Relaxed point defects in Bi2O3 (P4/nmm)

Each is one defect in a periodic cell, named by the atoms that it adds and removes. Nearby atoms may have rearranged, and its site needn't be the most stable one. Unless it was free, the lattice is the bulk crystal's, which may come from another functional.

One Bi vacancy (Bi31O48, charge -3), loosely relaxed in r2SCAN+rVV10:
79
Lattice="-7.8916 -7.8916 0 7.8916 -7.8916 0 0 -7.8916 10.6012" pbc="T T T"
O -2.926 -12.832 -0.001
O -2.997 -8.87 0.002
O 0.984 -8.845 0.036
O -0.957 -6.901 0.04
O 2.93 -6.907 0.035
O 0.989 -4.963 0.035
O -2.998 -4.938 -0.001
Bi 0.986 -14.796 1.207
Bi -2.96 -10.852 1.205
Bi 0.985 -10.824 1.207
Bi 4.931 -10.848 1.204
Bi -2.934 -6.905 1.209
Bi 0.988 -6.905 1.247
Bi 4.908 -6.906 1.206
Bi 0.987 -2.985 1.208
O 0.997 -16.763 3.005
O -0.968 -14.796 2.988
O 2.965 -14.797 2.997
O -2.949 -12.827 3.029
O 0.996 -12.833 3.002
O 4.937 -12.819 3.025
O -0.98 -10.861 3.024
O 2.969 -10.853 3.026
O -4.918 -10.846 3.024
O 6.908 -10.84 3.023
O -2.951 -8.882 3.025
O 4.939 -8.874 3.029
O 0.99 -8.897 3.075
O -0.992 -6.905 3.091
O 2.975 -6.904 3.076
O 0.99 -4.91 3.077
Bi -0.971 -16.753 3.955
Bi -4.916 -12.811 3.977
Bi -0.969 -12.838 3.96
Bi 2.955 -12.834 3.957
Bi -4.934 -8.866 3.958
Bi -0.993 -8.894 3.98
Bi 2.974 -8.888 3.98
Bi -0.993 -4.915 3.978
Bi -2.963 -10.855 6.556
Bi 4.927 -10.845 6.56
Bi 0.98 -6.907 6.636
Bi 0.979 -18.708 6.668
Bi -2.933 -14.792 6.659
Bi 4.902 -14.799 6.665
Bi 0.985 -10.886 6.659
O -1.049 -18.732 7.527
O -2.991 -16.81 7.523
O -2.988 -12.773 7.534
O 4.947 -12.773 7.512
O -4.888 -10.855 7.515
O -1.042 -10.857 7.516
O 3.008 -10.85 7.523
O -2.95 -8.935 7.521
O -4.938 -14.792 7.557
O -6.925 -12.813 7.555
O 0.977 -8.891 7.556
O -0.994 -6.912 7.57
O 0.98 -17.031 7.885
O -1.248 -14.793 7.868
O 3.213 -14.797 7.864
O 0.984 -12.558 7.886
Bi -0.928 -16.713 9.205
Bi 2.901 -16.712 9.201
Bi -0.93 -12.879 9.207
Bi 2.902 -12.88 9.203
Bi -1.011 -20.691 9.335
Bi -4.907 -16.794 9.338
Bi -4.908 -12.799 9.337
Bi -1.01 -8.903 9.335
O 0.98 -20.718 10.577
O -0.977 -18.767 10.594
O 2.95 -18.77 10.597
O -4.939 -18.715 10.597
O 4.963 -16.762 10.597
O -4.933 -14.796 10.57
O 6.91 -14.8 10.57
O -0.977 -10.826 10.6
O 0.985 -8.877 10.575

One Bi vacancy (Bi31O48, charge -2, atomic moments summing to 0.9 μB), loosely relaxed in r2SCAN+rVV10:
79
Lattice="-7.8916 -7.8916 0 7.8916 -7.8916 0 0 -7.8916 10.6012" pbc="T T T"
O 0.982 -8.844 0.04
O -0.953 -6.903 0.035
O 2.926 -6.907 0.036
O 0.986 -4.963 0.042
Bi 0.987 -14.797 1.205
Bi -2.96 -10.852 1.203
Bi 0.987 -10.834 1.211
Bi 4.931 -10.849 1.202
Bi -2.943 -6.903 1.213
Bi 4.916 -6.905 1.209
Bi 0.987 -2.974 1.212
Bi 0.988 -6.903 1.265
O 0.997 -16.766 2.991
O -0.97 -14.796 2.977
O 2.967 -14.797 2.982
O -2.948 -12.826 3.001
O 0.996 -12.83 2.987
O 4.936 -12.818 2.994
O -0.983 -10.863 2.993
O 2.972 -10.854 2.996
O -4.916 -10.846 2.995
O 6.906 -10.839 2.992
O -2.954 -8.884 2.994
O 4.94 -8.876 3
O 0.99 -8.901 3.068
O -0.995 -6.905 3.083
O 2.977 -6.905 3.068
O 0.99 -4.907 3.071
Bi -0.972 -16.756 3.94
Bi -0.971 -12.835 3.946
Bi 2.957 -12.832 3.941
Bi -4.933 -8.868 3.943
Bi -4.912 -12.808 3.962
Bi -0.998 -8.899 3.964
Bi 2.978 -8.894 3.966
Bi -0.999 -4.911 3.963
Bi -2.965 -10.855 6.577
Bi 4.928 -10.847 6.578
Bi 0.98 -6.906 6.633
Bi 0.98 -18.709 6.686
Bi -2.927 -14.794 6.681
Bi 4.896 -14.799 6.68
Bi 0.985 -10.884 6.681
O -2.974 -16.812 7.549
O 4.932 -12.775 7.539
O -4.891 -10.853 7.545
O -1.042 -10.857 7.54
O -2.966 -8.933 7.548
O -1.047 -18.73 7.552
O -4.935 -14.792 7.554
O -6.924 -12.817 7.557
O -2.973 -12.775 7.556
O 3.008 -10.85 7.55
O 0.978 -8.885 7.558
O -0.998 -6.911 7.566
O 0.98 -17.044 7.938
O -1.253 -14.796 7.931
O 3.218 -14.799 7.921
O 0.982 -12.547 7.931
Bi -0.934 -16.718 9.241
Bi 2.908 -16.717 9.237
Bi -0.932 -12.871 9.24
Bi 2.906 -12.872 9.236
Bi -1.006 -20.699 9.321
Bi -4.912 -16.787 9.323
Bi -4.912 -12.805 9.323
Bi -1.004 -8.895 9.321
O 0.981 -20.715 10.571
O -0.978 -18.754 10.569
O 2.953 -18.759 10.572
O -2.982 -16.764 10.579
O 4.951 -16.764 10.576
O -4.927 -14.796 10.567
O 6.905 -14.799 10.566
O -2.986 -12.827 10.579
O 4.955 -12.83 10.58
O -0.979 -10.836 10.575
O 2.955 -10.83 10.575
O 0.984 -8.878 10.569

One interstitial O atom (Bi32O49, charge -2), loosely relaxed in r2SCAN+rVV10:
81
Lattice="-7.8916 -7.8916 0 7.8916 -7.8916 0 0 -7.8916 10.6012" pbc="T T T"
O -2.96 -12.81 0.015
O -0.999 -10.857 0.016
O 2.978 -10.854 0.012
O -4.914 -10.847 0.015
O -2.959 -8.892 0.018
O 4.93 -8.888 0.016
O -2.96 -4.919 0.02
O -1.002 -2.953 0.016
Bi 0.989 -14.795 1.166
Bi 0.988 -6.904 1.216
Bi -2.958 -10.853 1.298
Bi 0.987 -10.849 1.257
Bi 4.932 -10.847 1.298
Bi -2.953 -6.905 1.258
Bi 4.929 -6.904 1.261
Bi 0.987 -2.96 1.257
O -1.004 -14.798 2.84
O 1 -12.814 2.849
O 0.994 -16.78 2.853
O 2.989 -14.797 2.858
O -2.936 -12.837 3.034
O 4.921 -12.834 3.027
O -0.947 -10.874 3.024
O 2.943 -10.871 3.029
O -4.952 -10.828 3.025
O 6.936 -10.826 3.026
O -2.971 -8.87 3.032
O 0.997 -8.87 2.986
O 4.953 -8.861 3.03
O -0.984 -6.904 3.006
O 2.968 -6.905 2.999
O 0.99 -4.937 2.987
Bi -0.885 -16.669 3.949
Bi -0.88 -12.925 3.941
Bi 2.872 -12.917 3.948
Bi -4.919 -12.812 3.927
Bi -0.987 -8.893 3.927
Bi 2.974 -8.889 3.939
Bi -5.02 -8.785 3.944
Bi -0.991 -4.916 3.939
O 0.939 -14.785 5.051
Bi 0.983 -18.806 6.628
Bi -3.012 -14.798 6.627
Bi 4.984 -14.796 6.624
Bi -2.961 -10.851 6.566
Bi 4.929 -10.852 6.564
Bi 0.985 -10.787 6.627
Bi 0.983 -6.905 6.64
Bi 0.978 -14.795 7.12
O -1.024 -18.764 7.533
O -2.986 -16.801 7.538
O -2.985 -12.793 7.539
O 4.946 -12.793 7.537
O -4.904 -10.876 7.532
O -1.023 -10.829 7.534
O 2.987 -10.826 7.535
O -2.945 -8.909 7.536
O -4.956 -14.796 7.598
O -6.913 -12.852 7.62
O 0.979 -8.849 7.62
O -0.97 -6.905 7.601
O 0.981 -16.99 7.665
O -1.209 -14.796 7.688
O 3.171 -14.796 7.667
O 0.981 -12.602 7.668
Bi -1.005 -20.699 9.328
Bi -4.909 -16.788 9.329
Bi -1.011 -16.796 9.343
Bi 2.983 -16.792 9.339
Bi -4.911 -12.805 9.328
Bi -1.012 -12.796 9.345
Bi 2.983 -12.8 9.341
Bi -1.006 -8.893 9.328
O 0.986 -20.698 10.538
O -4.907 -14.797 10.541
O 6.889 -14.796 10.541
O 0.985 -8.895 10.538
O 0.985 -16.762 10.576
O -0.976 -14.796 10.578
O 2.946 -14.796 10.575
O 0.985 -12.829 10.577

One interstitial Bi atom (Bi33O48, charge +3), loosely relaxed in r2SCAN+rVV10:
81
Lattice="-7.8916 -7.8916 0 7.8916 -7.8916 0 0 -7.8916 10.6012" pbc="T T T"
O -0.954 -14.793 0.031
O 0.988 -12.851 0.032
O -6.908 -8.847 0.036
O -4.961 -6.906 0.032
Bi 0.989 -14.796 1.138
Bi -2.958 -10.851 1.237
Bi 4.937 -10.854 1.238
Bi 0.987 -10.822 1.218
Bi -2.922 -6.904 1.212
Bi 0.987 -6.905 1.202
Bi 4.905 -6.903 1.226
Bi 0.985 -2.992 1.213
O 4.981 -12.851 2.932
O -2.998 -12.827 2.925
O -4.955 -10.886 2.927
O 6.938 -10.899 2.932
O -0.96 -10.802 2.922
O 2.951 -10.812 2.922
O -2.916 -8.851 2.934
O 4.901 -8.867 2.923
O 0.998 -8.847 2.867
O -0.947 -6.908 2.852
O 2.953 -6.906 2.871
O 0.996 -4.969 2.86
O 0.976 -16.692 3.497
O -0.939 -14.784 3.529
O 2.882 -14.786 3.49
O 0.979 -12.869 3.527
Bi -4.97 -12.862 3.869
Bi -0.938 -8.833 3.869
Bi 2.926 -8.841 3.872
Bi -0.935 -4.98 3.87
Bi -1.2 -16.991 4.095
Bi -1.206 -12.593 4.101
Bi 3.182 -12.608 4.093
Bi -4.719 -9.086 4.089
Bi 0.984 -14.789 4.689
Bi 0.987 -18.832 6.559
O 1.005 -16.718 6.622
Bi -3.045 -14.801 6.569
O 2.903 -14.761 6.613
Bi 5.019 -14.792 6.56
Bi 0.981 -10.767 6.564
O -0.948 -14.825 6.714
O 0.942 -12.87 6.697
Bi 4.93 -10.855 6.711
Bi -2.97 -10.839 6.715
Bi 0.99 -6.909 6.751
O -0.948 -18.74 7.613
O -2.983 -16.751 7.627
O 4.934 -12.86 7.63
O -2.976 -12.847 7.611
O -4.977 -10.85 7.627
O 2.919 -10.858 7.616
O -0.969 -10.827 7.619
O -2.982 -8.825 7.629
O -4.965 -14.8 7.742
Bi 1.003 -14.811 7.7
O -6.906 -12.868 7.736
O 0.986 -8.842 7.741
O -0.95 -6.908 7.726
Bi -0.954 -20.748 9.286
Bi -4.961 -16.74 9.281
Bi -4.96 -12.855 9.281
Bi -0.956 -8.845 9.285
Bi -1.074 -16.859 9.388
Bi 3.051 -16.858 9.401
Bi -1.072 -12.735 9.379
Bi 3.049 -12.738 9.392
O 0.985 -16.83 10.549
O -1.036 -14.797 10.543
O 0.985 -12.77 10.542
O -0.995 -18.706 10.567
O 2.977 -18.705 10.577
O -2.918 -16.777 10.568
O 4.897 -16.781 10.579
O 3.026 -14.798 10.551
O -2.916 -12.819 10.564
O 4.896 -12.811 10.574
O -0.992 -10.89 10.56
O 2.971 -10.893 10.573

O in place of one Bi atom (Bi31O49, charge +1), loosely relaxed in r2SCAN+rVV10:
80
Lattice="-7.8916 -7.8916 0 7.8916 -7.8916 0 0 -7.8916 10.6012" pbc="T T T"
O -4.853 -10.822 0.042
O 2.83 -10.825 0.031
O 0.994 -4.879 0.007
O -2.946 -12.817 0.092
O 0.902 -12.838 0.071
O -2.864 -8.756 0.057
O 0.843 -8.769 0.058
O -4.996 -6.921 0.122
O -0.915 -6.876 0.085
O -0.979 -2.953 0.06
Bi 4.94 -10.84 1.286
Bi 4.911 -6.923 1.307
Bi 0.957 -2.942 1.318
Bi 0.979 -14.785 1.355
Bi 0.958 -10.853 1.368
Bi -2.957 -10.836 1.374
Bi -2.977 -6.866 1.393
Bi 0.987 -6.882 1.385
O -2.931 -12.792 2.919
O 0.988 -12.822 2.866
O 6.898 -10.858 2.886
O 2.845 -10.822 2.932
O -0.945 -6.94 2.853
O 2.884 -14.805 2.991
O 4.877 -12.804 3.02
O -4.796 -10.795 3.049
O 4.92 -8.997 3
O 1.027 -8.815 2.987
O -2.989 -8.736 3.027
O 0.987 -16.836 3.058
O -1.045 -14.836 3.098
O -1.015 -10.766 3.053
O 3.067 -6.905 3.099
O 1.054 -4.868 3.071
Bi 2.886 -12.806 3.922
Bi -0.98 -8.801 3.921
Bi -0.991 -16.836 4.004
Bi -1.04 -12.86 4.009
Bi -4.845 -12.787 4.007
Bi 2.972 -8.903 3.961
Bi -4.953 -8.841 4.015
Bi -0.974 -4.85 3.957
O -0.952 -19.094 5.913
O -2.689 -12.972 6.062
O 1.785 -13.781 6.49
Bi -2.923 -15.018 6.649
Bi 4.996 -14.671 6.588
Bi 4.795 -10.981 6.62
Bi -2.862 -10.722 6.574
Bi 1.035 -6.853 6.644
Bi 1.046 -18.796 6.67
Bi 0.964 -10.794 6.669
O 2.691 -14.626 7.24
O 0.904 -13.005 7.383
O -0.933 -6.83 7.53
O 4.751 -16.471 7.608
O -4.8 -14.737 7.601
O 1.006 -8.789 7.584
O -6.886 -12.778 7.671
O 4.943 -12.792 7.706
O -1.015 -10.893 7.666
O 2.767 -10.88 7.737
O -4.463 -11.061 7.815
O -2.575 -17.416 7.994
O 0.537 -17.508 8.2
O -1.595 -14.957 8.253
Bi -0.999 -20.764 9.423
Bi -4.958 -16.784 9.425
Bi 2.909 -16.814 9.392
Bi -0.963 -12.876 9.441
Bi -1.012 -8.879 9.379
Bi -1.043 -16.713 9.505
Bi -4.988 -12.811 9.46
Bi 2.977 -12.792 9.476
O -1.061 -18.626 10.475
O 6.847 -14.806 10.549
O -2.937 -12.805 10.486
O 4.866 -16.847 10.567
O 3.007 -14.828 10.594
O 0.976 -8.919 10.551

O in place of one Bi atom (Bi31O49, charge +3), loosely relaxed in r2SCAN+rVV10:
80
Lattice="-7.8916 -7.8916 0 7.8916 -7.8916 0 0 -7.8916 10.6012" pbc="T T T"
O 2.941 -10.907 0.044
O -1.049 -10.831 0.048
O -0.997 -14.809 0.069
O -2.972 -8.862 0.064
O 1.007 -8.85 0.113
O 1.155 -5.1 0.092
O 4.805 -5.063 0.093
O 2.844 -6.99 0.178
O -0.826 -6.927 0.303
Bi 4.897 -10.912 1.222
Bi 0.952 -14.816 1.27
Bi -2.952 -10.858 1.33
Bi 0.999 -10.917 1.307
Bi -2.974 -6.895 1.349
Bi 0.979 -2.941 1.298
Bi 1.009 -6.955 1.391
Bi 4.964 -6.979 1.352
O 0.831 -8.774 2.792
O 2.735 -6.875 2.793
O 0.889 -5.066 2.779
O 1.041 -16.794 2.908
O 2.876 -10.89 2.929
O 7.012 -10.856 2.885
O -2.978 -8.897 2.941
O -0.957 -14.851 2.963
O 3.016 -14.797 3.024
O -2.983 -12.986 3.043
O 0.963 -12.843 3.02
O 4.904 -12.752 3.009
O -4.953 -10.903 2.994
O -0.993 -6.884 3.007
O -1.048 -10.923 3.078
O 4.906 -8.911 3.157
Bi -0.939 -16.809 3.94
Bi -4.989 -12.872 3.851
Bi -4.956 -8.868 3.95
Bi -1.04 -8.899 3.913
Bi -1.016 -4.898 3.892
Bi -0.983 -12.907 4
Bi 2.919 -12.827 3.994
Bi 2.925 -9.028 3.967
O 3.016 -10.381 5.95
O 0.088 -15.819 6.469
Bi -3.019 -14.923 6.617
Bi 0.929 -6.91 6.643
Bi 1.011 -18.786 6.697
Bi -3.024 -10.947 6.675
Bi 0.958 -10.795 6.671
Bi 5.109 -10.716 6.653
Bi 4.839 -14.684 6.789
O -3.068 -8.849 7.21
O 1.069 -16.531 7.298
O -0.726 -14.919 7.253
O -5.002 -14.916 7.542
O 6.784 -14.666 7.624
O -2.859 -13.098 7.646
O -6.924 -12.903 7.648
O 0.858 -8.891 7.606
O -4.949 -10.887 7.706
O -2.916 -16.792 7.767
O -1.253 -10.932 7.822
O -0.74 -18.661 7.86
O 4.539 -12.226 7.96
O 3.445 -14.578 8.349
O 1.445 -11.939 8.317
Bi -4.93 -12.858 9.341
Bi -0.932 -12.735 9.333
Bi -0.949 -20.703 9.368
Bi -4.936 -16.707 9.388
Bi 2.947 -16.72 9.431
Bi -0.989 -8.898 9.357
Bi -0.983 -16.808 9.514
Bi 3.009 -12.846 9.538
O 4.884 -16.822 10.51
O 3.052 -10.945 10.522
O 0.965 -20.721 10.552
O -4.91 -14.84 10.562
O -2.872 -12.808 10.555
O -0.91 -10.904 10.564
O 0.981 -8.879 10.597

O in place of one Bi atom (Bi31O49, charge -1), loosely relaxed in r2SCAN+rVV10:
80
Lattice="-7.8916 -7.8916 0 7.8916 -7.8916 0 0 -7.8916 10.6012" pbc="T T T"
O -1.094 -10.906 0.012
O -6.894 -8.856 0.041
O -2.922 -4.87 0.007
O -0.908 -2.937 0.03
O -0.977 -14.8 0.118
O 2.911 -10.884 0.121
O 0.894 -8.951 0.078
O -2.98 -8.882 0.073
O 4.888 -5.025 0.128
O 2.857 -7.029 0.207
O 0.95 -5.02 0.195
Bi 0.979 -10.875 1.341
Bi 4.894 -10.893 1.336
Bi -2.948 -6.896 1.292
Bi 0.958 -14.827 1.362
Bi -3.002 -10.896 1.358
Bi 0.945 -6.94 1.421
Bi 4.896 -6.931 1.411
Bi 1 -2.993 1.352
O 0.965 -16.757 2.89
O 2.909 -10.897 2.918
O -2.986 -8.871 2.898
O -0.956 -14.817 3
O -2.947 -12.966 3.047
O 6.992 -10.909 2.955
O 2.912 -6.868 2.958
O 2.987 -14.761 3.063
O 0.934 -12.809 3.076
O 4.909 -12.709 3.132
O -4.89 -10.924 3.069
O 0.925 -8.98 3.073
O 4.947 -8.95 3.053
O -1.1 -6.861 3.114
O 0.964 -4.967 3.082
O -1.147 -10.917 3.17
Bi -0.935 -16.808 3.928
Bi -4.941 -12.889 3.982
Bi -0.995 -12.891 4.048
Bi 2.911 -9.003 3.994
Bi -1.119 -8.897 4.043
Bi -4.868 -8.838 4.005
Bi -1.006 -4.909 4.022
Bi 2.913 -12.785 4.052
O 2.883 -10.593 5.91
O -3.084 -8.821 5.853
O 0.136 -15.783 6.465
Bi -3.081 -11.022 6.525
Bi 5.084 -10.737 6.547
Bi 1.046 -18.756 6.641
Bi -3.028 -14.946 6.621
Bi 4.971 -14.651 6.645
Bi 0.795 -10.703 6.634
Bi 1.031 -6.911 6.572
O 1.113 -16.497 7.308
O -0.733 -14.941 7.264
O -0.969 -6.907 7.437
O -6.801 -12.861 7.509
O -4.957 -14.881 7.609
O -2.817 -13.123 7.594
O 0.968 -8.847 7.617
O -0.764 -18.695 7.673
O -3.008 -16.858 7.708
O -4.877 -10.729 7.661
O 4.658 -12.3 7.799
O -1.529 -10.614 7.795
O 1.165 -11.768 8.3
O 4.198 -15.042 8.454
Bi -1.044 -20.727 9.441
Bi -4.964 -16.773 9.433
Bi -4.937 -12.843 9.401
Bi -0.894 -12.728 9.422
Bi -1.018 -16.806 9.486
Bi 2.961 -16.719 9.506
Bi 2.974 -12.906 9.47
Bi -0.996 -8.868 9.453
O 0.96 -20.708 10.537
O 4.894 -16.873 10.575
O -4.902 -14.818 10.561
O -1.048 -14.807 10.598
O 3.007 -10.93 10.578

Bi in place of one O atom (Bi33O47, charge +1), loosely relaxed in r2SCAN+rVV10:
80
Lattice="-7.8916 -7.8916 0 7.8916 -7.8916 0 0 -7.8916 10.6012" pbc="T T T"
O -0.986 -6.903 0.013
O 0.994 -8.94 0.095
O 3.055 -6.91 0.077
O 0.999 -4.863 0.102
Bi 1.035 -14.789 0.763
Bi -2.925 -10.865 1.134
Bi 4.968 -10.847 1.136
Bi -2.892 -6.903 1.143
Bi 0.973 -10.903 1.179
Bi 4.972 -6.907 1.189
Bi 0.987 -2.892 1.156
Bi 1.011 -6.909 1.322
O 0.009 -16.315 2.607
O 0.102 -13.194 2.644
O -0.996 -6.912 2.806
O -1.004 -10.613 2.904
O 3.063 -6.915 2.914
O 4.942 -12.998 2.969
O -2.942 -12.891 3.001
O -5.018 -11.009 2.977
O 2.833 -10.748 3.015
O 4.91 -8.855 3.017
O -2.991 -8.655 3.027
O 1.016 -8.735 3.045
O -0.95 -3.169 2.968
O 1.021 -5.121 3.105
Bi 1.132 -14.8 3.784
Bi -0.965 -8.767 3.934
Bi -0.956 -5.05 3.944
Bi -4.924 -12.937 3.99
Bi 2.935 -8.793 3.988
Bi -1.235 -17.092 4.08
Bi -1.22 -12.485 4.087
Bi 3.288 -12.469 4.128
Bi -4.649 -9.284 4.13
O -0.888 -14.743 4.795
Bi -2.821 -14.796 6.639
Bi 1.039 -6.908 6.589
Bi 1.036 -18.743 6.66
Bi 4.896 -14.795 6.702
Bi 1.033 -10.851 6.659
Bi 4.952 -10.882 6.687
Bi -2.939 -10.818 6.692
Bi 0.982 -14.801 6.876
O -4.908 -14.792 7.505
O -6.866 -12.847 7.538
O 1.031 -8.856 7.546
O -0.971 -6.908 7.499
O -0.916 -18.794 7.582
O -2.864 -16.767 7.604
O -2.861 -12.83 7.603
O 2.983 -10.852 7.618
O -4.908 -10.849 7.627
O -0.914 -10.797 7.593
O 1.001 -16.845 7.692
O 1.005 -12.755 7.685
O 4.929 -12.831 7.662
O -2.959 -8.866 7.66
O -0.982 -14.802 7.823
O 3.02 -14.798 7.776
Bi -0.976 -20.684 9.188
Bi -4.841 -16.787 9.17
Bi -4.842 -12.804 9.177
Bi -0.98 -8.904 9.185
Bi -0.95 -16.777 9.325
Bi -0.946 -12.818 9.33
Bi 2.976 -16.779 9.374
Bi 2.978 -12.821 9.37
O 1.05 -20.71 10.384
O -4.854 -14.794 10.375
O 1.054 -8.877 10.389
O 6.977 -14.791 10.459
O -2.935 -20.725 10.587
O -0.973 -18.812 10.569
O 2.992 -18.772 10.594
O -4.91 -18.709 10.57
O -2.9 -16.791 10.585
O 4.963 -16.771 10.58
O -2.898 -12.798 10.573
O -0.962 -10.787 10.573

Bi in place of one O atom (Bi33O47, charge +3), loosely relaxed in r2SCAN+rVV10:
80
Lattice="-7.8916 -7.8916 0 7.8916 -7.8916 0 0 -7.8916 10.6012" pbc="T T T"
O -4.932 -6.9 0.032
Bi 0.761 -14.792 0.922
Bi -2.726 -6.9 0.924
Bi -2.958 -10.875 1.128
Bi 0.987 -10.825 1.126
Bi 4.933 -10.823 1.128
Bi 0.987 -2.981 1.126
Bi 1.066 -6.901 1.157
Bi 4.855 -6.901 1.156
O 2.967 -6.911 2.744
O -0.845 -14.793 2.783
O -1.124 -6.901 2.776
O -2.98 -12.924 2.936
O 1.021 -8.781 2.923
O 4.912 -8.786 2.927
O 1.02 -5.039 2.937
Bi 2.965 -14.786 2.978
O -4.926 -11.006 2.958
O -0.958 -10.882 3.026
O 6.916 -10.847 3.025
O 2.967 -10.723 2.967
O 1.492 -16.313 3.777
O 1.49 -13.306 3.846
O -3.472 -8.42 3.797
Bi -1.054 -16.701 3.871
O 4.421 -13.304 3.864
Bi -4.927 -12.983 3.882
Bi -1.061 -12.901 3.889
Bi -0.914 -8.822 3.851
Bi 2.964 -8.738 3.88
Bi -0.909 -4.997 3.87
Bi 2.95 -12.018 4.598
Bi -4.94 -9.688 4.569
Bi 0.945 -14.794 6.533
Bi 4.966 -14.795 6.537
Bi 0.929 -18.852 6.703
Bi -2.9 -14.795 6.701
Bi -2.906 -10.952 6.7
Bi 0.926 -10.723 6.699
Bi 4.99 -10.733 6.706
Bi 0.924 -6.903 6.705
O 2.95 -14.792 7.432
O 1.026 -16.827 7.488
O -4.93 -14.794 7.523
O 1.028 -12.758 7.47
O 4.876 -12.764 7.483
O -4.934 -11 7.548
O -3.013 -8.931 7.501
O 2.956 -10.689 7.552
O -0.989 -18.745 7.699
O -2.899 -16.719 7.727
O -0.933 -14.791 7.665
O -6.962 -12.869 7.723
O -2.898 -12.863 7.712
O -0.991 -10.838 7.698
O 0.93 -8.822 7.736
O -1.047 -6.9 7.662
Bi -1.066 -20.684 9.215
Bi -0.906 -16.796 9.218
Bi 2.959 -16.787 9.186
Bi -0.908 -12.791 9.213
Bi 2.959 -12.802 9.185
Bi -1.068 -8.902 9.22
Bi -4.931 -16.739 9.268
Bi -4.93 -12.847 9.263
O 2.962 -14.792 10.408
O 0.911 -20.734 10.525
O 2.964 -18.806 10.529
O -4.927 -18.671 10.536
O -2.873 -16.744 10.542
O -0.901 -14.792 10.457
O 6.824 -14.792 10.462
O -2.873 -12.843 10.528
O 0.91 -8.853 10.539
O -0.985 -18.742 10.591
O 1.053 -16.842 10.58
O 4.861 -16.841 10.581
O 1.054 -12.743 10.574
O 4.86 -12.745 10.575
O -0.987 -10.846 10.591

Bi in place of one O atom (Bi33O47, charge +5), loosely relaxed in r2SCAN+rVV10:
80
Lattice="-7.8916 -7.8916 0 7.8916 -7.8916 0 0 -7.8916 10.6012" pbc="T T T"
O 2.966 -6.905 0.034
O -0.85 -14.797 0.221
O 1.714 -13.254 0.775
O -6.176 -8.447 0.778
Bi -2.943 -10.871 1.125
Bi 4.948 -10.832 1.126
Bi 1.035 -10.842 1.172
Bi 0.99 -6.905 1.202
Bi 4.91 -6.905 1.198
Bi 1.033 -2.968 1.171
Bi -2.833 -6.905 1.264
Bi 0.885 -14.793 2.531
O 0.991 -8.955 2.73
O 0.991 -4.854 2.729
O 5.084 -12.755 2.794
O -2.807 -8.946 2.793
O -3.09 -12.71 2.873
O -0.837 -10.987 2.916
O 2.811 -10.965 2.861
O -5.081 -10.733 2.86
O 7.055 -10.713 2.917
O 4.801 -8.99 2.874
O -1.039 -6.906 2.872
O 2.914 -6.904 2.997
O 3.058 -14.798 3.192
O -1.276 -14.797 3.527
Bi -5.009 -12.788 3.832
Bi -0.91 -8.927 3.795
Bi 2.883 -8.91 3.834
Bi -0.91 -4.883 3.791
Bi 3.185 -12.728 4.004
Bi -4.702 -8.976 4.011
Bi -1.292 -16.91 4.149
O 0.96 -16.463 4.097
O 0.958 -13.129 4.1
Bi -1.291 -12.682 4.147
Bi 0.894 -14.795 6.449
Bi 4.997 -14.798 6.514
Bi 0.963 -18.709 6.59
Bi -3.03 -14.797 6.649
Bi 0.962 -10.885 6.59
Bi 4.919 -10.94 6.564
Bi -2.975 -10.763 6.554
Bi 1.072 -6.906 6.671
O 2.956 -14.797 7.14
O -1.049 -18.848 7.547
O -3.064 -16.893 7.497
O 0.881 -16.787 7.523
O 0.88 -12.806 7.524
O -3.065 -12.699 7.496
O -1.053 -10.746 7.544
O -0.918 -6.906 7.532
O -1.158 -14.797 7.602
O 4.979 -12.888 7.604
O -6.808 -12.779 7.589
O 2.989 -10.956 7.576
O -4.903 -10.747 7.576
O 1.083 -8.924 7.59
O -2.913 -8.818 7.604
O -4.851 -14.797 7.821
Bi -1.2 -20.612 9.119
Bi -4.734 -17.061 9.069
Bi -4.734 -12.533 9.069
Bi -1.199 -8.98 9.119
Bi -0.959 -16.74 9.264
Bi 2.882 -16.68 9.259
Bi -0.96 -12.854 9.264
Bi 2.882 -12.914 9.257
Bi -6.784 -14.797 10.09
O 2.967 -18.607 10.439
O 4.912 -16.702 10.436
O 4.912 -12.892 10.436
O 2.967 -10.987 10.439
O -0.979 -18.803 10.458
O -2.987 -16.755 10.467
O 0.956 -16.785 10.533
O -2.988 -12.838 10.467
O 0.956 -12.809 10.532
O -0.981 -10.791 10.457
O -1.015 -14.797 10.596
